Relaxed structures: Pm-3m CoGa(110) on P-4m2 CdZnTe2(100) [zincblende (110)]

8 cells of CoGa(110) on 3 of CdZnTe2(100), with [1-10] along [011]; the film is strained by −2.6% and −4.3% in the plane and +2.7% along its normal. The learned potential PET-MAD placed the film on the substrate, for up to three pairs of terminations. DFT then relaxed up to 6 Å on each side of the interface, with the rest of the substrate held and the rest of the film rigid, and the same atoms of each slab alone.

The interface (15 Cd, 48 Co, 48 Ga, 30 Te and 15 Zn atoms), relaxed in r2SCAN+rVV10:
156
Lattice="4.4305 6.3806 0 -8.861 6.3806 0 0 0 46.08" pbc="T T F"
Te -2.219 4.465 6.693
Te 2.211 4.465 6.693
Te -2.219 10.846 6.693
Cd -4.434 5.92 7.412
Cd -0.004 5.92 7.412
Cd -4.434 12.3 7.412
Zn -2.218 3.23 8.999
Zn 2.213 3.23 8.999
Zn -2.218 9.61 8.999
Te -0.003 1.747 9.058
Te -4.434 8.128 9.058
Te -0.003 8.128 9.058
Cd 0 0 11.262
Te -2.215 4.653 11.262
Te 2.215 4.653 11.262
Cd -4.43 6.381 11.262
Cd 0 6.381 11.262
Te -2.215 11.034 11.262
Te 0 1.727 13.477
Zn -2.215 3.19 13.477
Zn 2.215 3.19 13.477
Te -4.431 8.108 13.477
Te 0 8.108 13.477
Zn -2.215 9.571 13.477
Cd 0 0 15.692
Te -2.215 4.653 15.692
Te 2.215 4.653 15.692
Cd -4.43 6.381 15.692
Cd 0 6.381 15.692
Te -2.215 11.034 15.692
Te 0 1.727 17.908
Zn -2.215 3.19 17.908
Zn 2.215 3.19 17.908
Te -4.431 8.108 17.908
Te 0 8.108 17.908
Zn -2.215 9.571 17.908
Cd 0 0 20.123
Te -2.215 4.653 20.123
Te 2.215 4.653 20.123
Cd -4.43 6.381 20.123
Cd 0 6.381 20.123
Te -2.215 11.034 20.123
Zn -2.172 3.063 22.253
Te -4.463 8.078 22.314
Te -0.031 8.119 22.333
Zn -6.595 9.607 22.331
Zn -2.272 9.571 22.35
Te 0.094 1.721 22.395
Cd -4.646 6.105 24.297
Te -2.296 4.659 24.375
Te 2.369 4.893 24.404
Cd -0.057 6.267 24.446
Te -2.426 10.842 24.673
Cd 0.091 0.325 24.887
Te -4.931 7.843 26.448
Te 0.141 2.62 26.685
Te 0.237 7.939 26.697
Zn -5.502 10.724 26.791
Zn -2.43 4.272 26.932
Zn -2.455 9.249 26.866
Ga -5.484 4.498 28.696
Ga -7.716 6.048 28.676
Ga -1.097 6.008 28.749
Ga -1.113 1.162 28.775
Ga 1.185 4.506 28.801
Ga -3.277 7.612 28.838
Co -1.019 3.603 28.897
Co -5.509 6.869 28.867
Co 1.068 6.879 28.932
Co -1.077 8.432 28.879
Co 1.099 2.078 28.988
Ga -3.274 2.889 28.986
Co -3.259 5.223 28.999
Co 3.397 5.216 28.985
Ga -5.507 9.242 28.961
Co -3.252 10.051 29.026
Ga -4.394 6.067 30.926
Ga 2.252 6.051 30.935
Ga -6.602 7.642 30.927
Ga 0.026 7.652 30.947
Ga -2.154 9.253 30.94
Co 0.039 0.464 30.986
Co -2.17 2.051 30.995
Ga 0.036 2.859 30.954
Co -4.394 3.674 31.007
Co 2.249 3.662 31.023
Ga -2.157 4.455 30.956
Co -6.584 5.284 30.976
Co 0.039 5.256 30.964
Co -2.171 6.849 30.988
Co -4.374 8.453 31.011
Ga -4.373 10.852 30.982
Ga -1.058 1.266 33.013
Co 1.153 2.07 33.023
Ga -3.279 2.866 33.013
Co -1.065 3.664 33.017
Ga -5.497 4.472 33.013
Ga 1.147 4.465 33.016
Co -3.278 5.26 33.02
Co 3.363 5.261 33.027
Ga -7.704 6.06 33.008
Ga -1.062 6.058 33.01
Co -5.49 6.86 33.022
Co 1.152 6.853 33.017
Ga -3.274 7.652 33.015
Co -1.062 8.452 33.022
Ga -5.491 9.246 33.02
Co -3.272 10.047 33.022
Co 0.046 0.476 35.054
Co -2.169 2.071 35.054
Ga 0.046 2.869 35.084
Co -4.384 3.666 35.054
Co 2.262 3.666 35.054
Ga -2.169 4.464 35.084
Co -6.599 5.261 35.054
Co 0.046 5.261 35.054
Ga -4.385 6.059 35.084
Ga 2.261 6.059 35.084
Co -2.169 6.856 35.054
Ga -6.6 7.655 35.084
Ga 0.046 7.655 35.084
Co -4.384 8.452 35.054
Ga -2.169 9.25 35.084
Ga -4.385 10.845 35.084
Ga -1.063 1.273 37.118
Co 1.153 2.07 37.086
Ga -3.278 2.868 37.118
Co -1.062 3.665 37.086
Ga -5.494 4.463 37.118
Ga 1.152 4.463 37.118
Co -3.277 5.26 37.086
Co 3.368 5.26 37.086
Ga -7.709 6.058 37.118
Ga -1.063 6.058 37.118
Co -5.493 6.855 37.086
Co 1.153 6.855 37.086
Ga -3.278 7.654 37.118
Co -1.062 8.451 37.086
Ga -5.494 9.249 37.118
Co -3.277 10.046 37.086
Co 0.047 0.479 39.042
Co -2.168 2.074 39.042
Co -4.383 3.669 39.042
Co 2.263 3.669 39.042
Co -6.599 5.265 39.042
Co 0.047 5.265 39.042
Co -2.168 6.86 39.042
Co -4.383 8.455 39.042
Ga 0.047 2.873 39.409
Ga -2.168 4.468 39.409
Ga -4.383 6.063 39.409
Ga 2.263 6.063 39.409
Ga -6.598 7.658 39.409
Ga 0.047 7.658 39.409
Ga -2.168 9.254 39.409
Ga -4.383 10.849 39.409

The strained slab of Pm-3m CoGa(110) alone (48 Co and 48 Ga atoms), relaxed in r2SCAN+rVV10:
96
Lattice="4.4305 6.3806 0 -8.861 6.3806 0 0 0 24" pbc="T T F"
Ga -1.061 1.272 6.613
Ga -3.276 2.867 6.611
Ga -5.492 4.462 6.613
Ga 1.154 4.463 6.612
Ga -7.707 6.058 6.611
Ga -1.061 6.057 6.612
Ga -3.276 7.653 6.613
Ga -5.492 9.248 6.612
Co 1.154 2.07 6.99
Co -1.061 3.665 6.99
Co -3.277 5.26 6.99
Co 3.369 5.26 6.99
Co -5.492 6.855 6.99
Co 1.154 6.855 6.99
Co -1.061 8.45 6.99
Co -3.277 10.046 6.99
Co 0.046 0.473 8.945
Co -2.17 2.068 8.945
Ga 0.046 2.866 8.916
Co -4.385 3.663 8.944
Co 2.261 3.663 8.944
Ga -2.17 4.461 8.916
Co -6.6 5.258 8.945
Co 0.046 5.258 8.945
Ga -4.385 6.056 8.916
Ga 2.261 6.056 8.916
Co -2.17 6.854 8.944
Ga -6.6 7.651 8.916
Ga 0.046 7.651 8.916
Co -4.385 8.449 8.944
Ga -2.17 9.246 8.916
Ga -4.385 10.842 8.916
Ga -1.062 1.27 10.955
Co 1.153 2.068 10.985
Ga -3.277 2.865 10.955
Co -1.062 3.663 10.985
Ga -5.492 4.461 10.955
Ga 1.153 4.461 10.955
Co -3.277 5.258 10.985
Co 3.369 5.258 10.985
Ga -7.708 6.056 10.955
Ga -1.062 6.056 10.954
Co -5.492 6.853 10.985
Co 1.153 6.853 10.985
Ga -3.277 7.651 10.954
Co -1.062 8.449 10.985
Ga -5.492 9.246 10.954
Co -3.277 10.044 10.985
Co 0.046 0.472 13.006
Co -2.17 2.067 13.006
Ga 0.045 2.865 13.036
Co -4.385 3.662 13.006
Co 2.261 3.662 13.006
Ga -2.17 4.461 13.036
Co -6.6 5.258 13.006
Co 0.046 5.258 13.006
Ga -4.385 6.056 13.036
Ga 2.261 6.056 13.036
Co -2.17 6.853 13.006
Ga -6.6 7.651 13.036
Ga 0.045 7.651 13.036
Co -4.385 8.448 13.006
Ga -2.17 9.246 13.036
Ga -4.385 10.841 13.036
Co 1.152 2.066 15.038
Co -1.063 3.661 15.038
Co -3.278 5.257 15.038
Co 3.368 5.257 15.038
Co -5.493 6.852 15.038
Co 1.152 6.852 15.038
Co -1.063 8.447 15.038
Co -3.278 10.042 15.038
Ga -1.064 1.269 15.07
Ga -3.279 2.864 15.07
Ga -5.494 4.46 15.07
Ga 1.152 4.46 15.07
Ga -7.709 6.055 15.07
Ga -1.064 6.055 15.07
Ga -3.279 7.65 15.07
Ga -5.494 9.245 15.07
Co 0.047 0.475 16.995
Co -2.169 2.071 16.995
Co -4.384 3.666 16.995
Co 2.262 3.666 16.995
Co -6.599 5.261 16.995
Co 0.047 5.261 16.995
Co -2.169 6.856 16.995
Co -4.384 8.451 16.995
Ga 0.047 2.869 17.361
Ga -2.169 4.464 17.361
Ga -4.384 6.059 17.361
Ga 2.262 6.059 17.361
Ga -6.599 7.655 17.361
Ga 0.047 7.655 17.361
Ga -2.169 9.25 17.361
Ga -4.384 10.845 17.361

The interface (15 Cd, 48 Co, 48 Ga, 30 Te and 15 Zn atoms), relaxed in r2SCAN+rVV10:
156
Lattice="4.4305 6.3806 0 -8.861 6.3806 0 0 0 46.08" pbc="T T F"
Te -0.002 1.645 6.571
Te -4.432 8.025 6.571
Te -0.002 8.025 6.571
Zn -2.219 2.778 7.359
Zn -6.649 9.159 7.359
Zn -2.218 9.159 7.359
Cd 0.002 0.088 8.914
Cd -4.429 6.468 8.914
Cd 0.001 6.468 8.914
Te -2.216 4.718 9.084
Te 2.215 4.718 9.084
Te -2.216 11.098 9.084
Te 0 1.727 11.239
Zn -2.215 3.19 11.239
Zn 2.215 3.19 11.239
Te -4.431 8.108 11.239
Te 0 8.108 11.239
Zn -2.215 9.571 11.239
Cd 0 0 13.454
Te -2.215 4.653 13.454
Te 2.215 4.653 13.454
Cd -4.43 6.381 13.454
Cd 0 6.381 13.454
Te -2.215 11.034 13.454
Te 0 1.727 15.67
Zn -2.215 3.19 15.67
Zn 2.215 3.19 15.67
Te -4.431 8.108 15.67
Te 0 8.108 15.67
Zn -2.215 9.571 15.67
Cd 0 0 17.885
Te -2.215 4.653 17.885
Te 2.215 4.653 17.885
Cd -4.43 6.381 17.885
Cd 0 6.381 17.885
Te -2.215 11.034 17.885
Te 0 1.727 20.1
Zn -2.215 3.19 20.1
Zn 2.215 3.19 20.1
Te -4.431 8.108 20.1
Te 0 8.108 20.1
Zn -2.215 9.571 20.1
Cd -4.373 12.645 22.227
Te -2.269 4.625 22.285
Te -6.521 4.694 22.317
Te 2.203 4.67 22.31
Cd -0.059 6.355 22.302
Cd -4.352 6.484 22.381
Te -0.04 1.77 24.305
Zn -2.371 2.979 24.353
Te -4.324 8.286 24.532
Zn -6.67 9.53 24.497
Te -0.161 7.934 24.624
Zn -2.172 9.884 24.701
Te -2.647 4.441 26.472
Te -6.414 5.479 26.608
Te 2.541 4.571 26.739
Cd -0.104 5.978 26.743
Cd -2.868 7.513 26.807
Cd -0.059 0.86 26.859
Ga -1.041 9.165 28.832
Ga 1.152 2.722 28.891
Ga -5.441 7.595 28.892
Ga 1.19 7.586 28.855
Ga -3.301 10.664 28.852
Co -3.245 3.58 28.96
Ga -1.023 4.341 28.952
Co 1.194 5.138 28.994
Co -5.532 5.188 29.05
Co -5.538 9.974 29.04
Co -1.013 1.945 29.141
Ga -3.291 5.958 29.068
Ga 3.404 5.988 29.114
Co -7.651 6.731 29.126
Co -1.048 6.785 29.116
Co -3.233 8.336 29.18
Ga -2.151 2.784 31.046
Ga -4.366 4.361 31.022
Ga 0.08 5.971 31.037
Ga 0.08 1.177 31.104
Co 0.072 3.574 31.114
Ga 2.272 4.367 31.068
Co -2.139 5.166 31.119
Ga -6.574 5.95 31.08
Co -4.373 6.755 31.146
Co 2.273 6.768 31.134
Ga -2.131 7.562 31.116
Co -6.575 8.357 31.101
Co 0.086 8.38 31.089
Ga -4.374 9.155 31.072
Co -2.148 9.947 31.112
Co -4.357 11.528 31.126
Co -1.04 1.978 33.147
Ga 1.178 2.776 33.136
Co -3.251 3.576 33.136
Ga -1.036 4.369 33.134
Co -5.465 5.165 33.146
Co 1.175 5.171 33.141
Ga -3.251 5.96 33.141
Ga 3.391 5.962 33.139
Co -7.684 6.76 33.147
Co -1.031 6.762 33.142
Ga -5.472 7.561 33.141
Ga 1.172 7.568 33.134
Ga -1.034 9.158 33.129
Co -5.469 9.951 33.145
Ga -3.247 10.744 33.139
Co -3.256 8.355 33.153
Ga 0.07 1.18 35.208
Ga -2.145 2.775 35.208
Co 0.071 3.572 35.178
Ga -4.36 4.37 35.208
Ga 2.285 4.37 35.208
Co -2.145 5.167 35.178
Ga -6.576 5.965 35.208
Ga 0.07 5.965 35.208
Co -4.36 6.762 35.178
Co 2.286 6.762 35.178
Ga -2.145 7.561 35.208
Co -6.575 8.357 35.178
Co 0.071 8.357 35.178
Ga -4.36 9.156 35.208
Co -2.145 9.953 35.178
Co -4.36 11.548 35.178
Co -1.038 1.976 37.21
Ga 1.177 2.774 37.242
Co -3.253 3.571 37.21
Ga -1.039 4.369 37.242
Co -5.468 5.166 37.21
Co 1.177 5.166 37.21
Ga -3.254 5.964 37.242
Ga 3.392 5.964 37.242
Co -7.684 6.761 37.21
Co -1.038 6.761 37.21
Ga -5.469 7.559 37.242
Ga 1.176 7.559 37.242
Co -3.253 8.357 37.21
Ga -1.039 9.155 37.242
Co -5.468 9.952 37.21
Ga -3.254 10.75 37.242
Co 0.071 3.575 39.166
Co -2.144 5.17 39.166
Co -4.359 6.766 39.166
Co 2.287 6.766 39.166
Co -6.574 8.361 39.166
Co 0.071 8.361 39.166
Co -2.144 9.956 39.166
Co -4.359 11.551 39.166
Ga 0.071 1.184 39.533
Ga -2.144 2.779 39.533
Ga -4.359 4.374 39.533
Ga 2.287 4.374 39.533
Ga -6.574 5.969 39.533
Ga 0.072 5.969 39.533
Ga -2.144 7.564 39.533
Ga -4.359 9.159 39.533
